Relaxed crystal structures

Rb2PdI3Cl (Amm2), relaxed in r2SCAN+rVV10:
{"group": "Amm2", "cell": {"a": 4.603, "b": 10.318, "c": 11.725}, "sites": [["Rb", "4d", 0, 0.224, 0], ["Pd", "2b", 0.5, 0, 0.247], ["I", "2b", 0.5, 0, 0.4678], ["I", "4e", 0.5, 0.2563, 0.2478], ["Cl", "2b", 0.5, 0, 0.0438]]}

Cs2PdI4 (I4/mmm), relaxed in r2SCAN+rVV10:
{"group": "I4/mmm", "cell": {"a": 8.205, "c": 10.188}, "sites": [["Pd", "2a", 0, 0, 0], ["Cs", "4d", 0, 0.5, 0.25], ["I", "8h", 0.2279, 0.2279, 0]]}

Li2PdI4 (I4/m), relaxed in r2SCAN+rVV10:
{"group": "I4/m", "cell": {"a": 7.602, "c": 7.75}, "sites": [["Pd", "2a", 0, 0, 0], ["Li", "4d", 0, 0.5, 0.25], ["I", "8h", 0.298, 0.1785, 0]]}

CsRbPdI4 (I-4m2), relaxed in r2SCAN+rVV10:
{"group": "I-4m2", "cell": {"a": 8.145, "c": 9.863}, "sites": [["Pd", "2a", 0, 0, 0], ["Cs", "2c", 0, 0.5, 0.25], ["Rb", "2d", 0, 0.5, 0.75], ["I", "8g", 0.2295, 0.2295, 0]]}

Cs2PdI4 (I4/mmm), relaxed in r2SCAN:
{"group": "I4/mmm", "cell": {"a": 8.397, "c": 10.33}, "sites": [["Pd", "2a", 0, 0, 0], ["Cs", "4d", 0, 0.5, 0.25], ["I", "8h", 0.2231, 0.2231, 0]]}
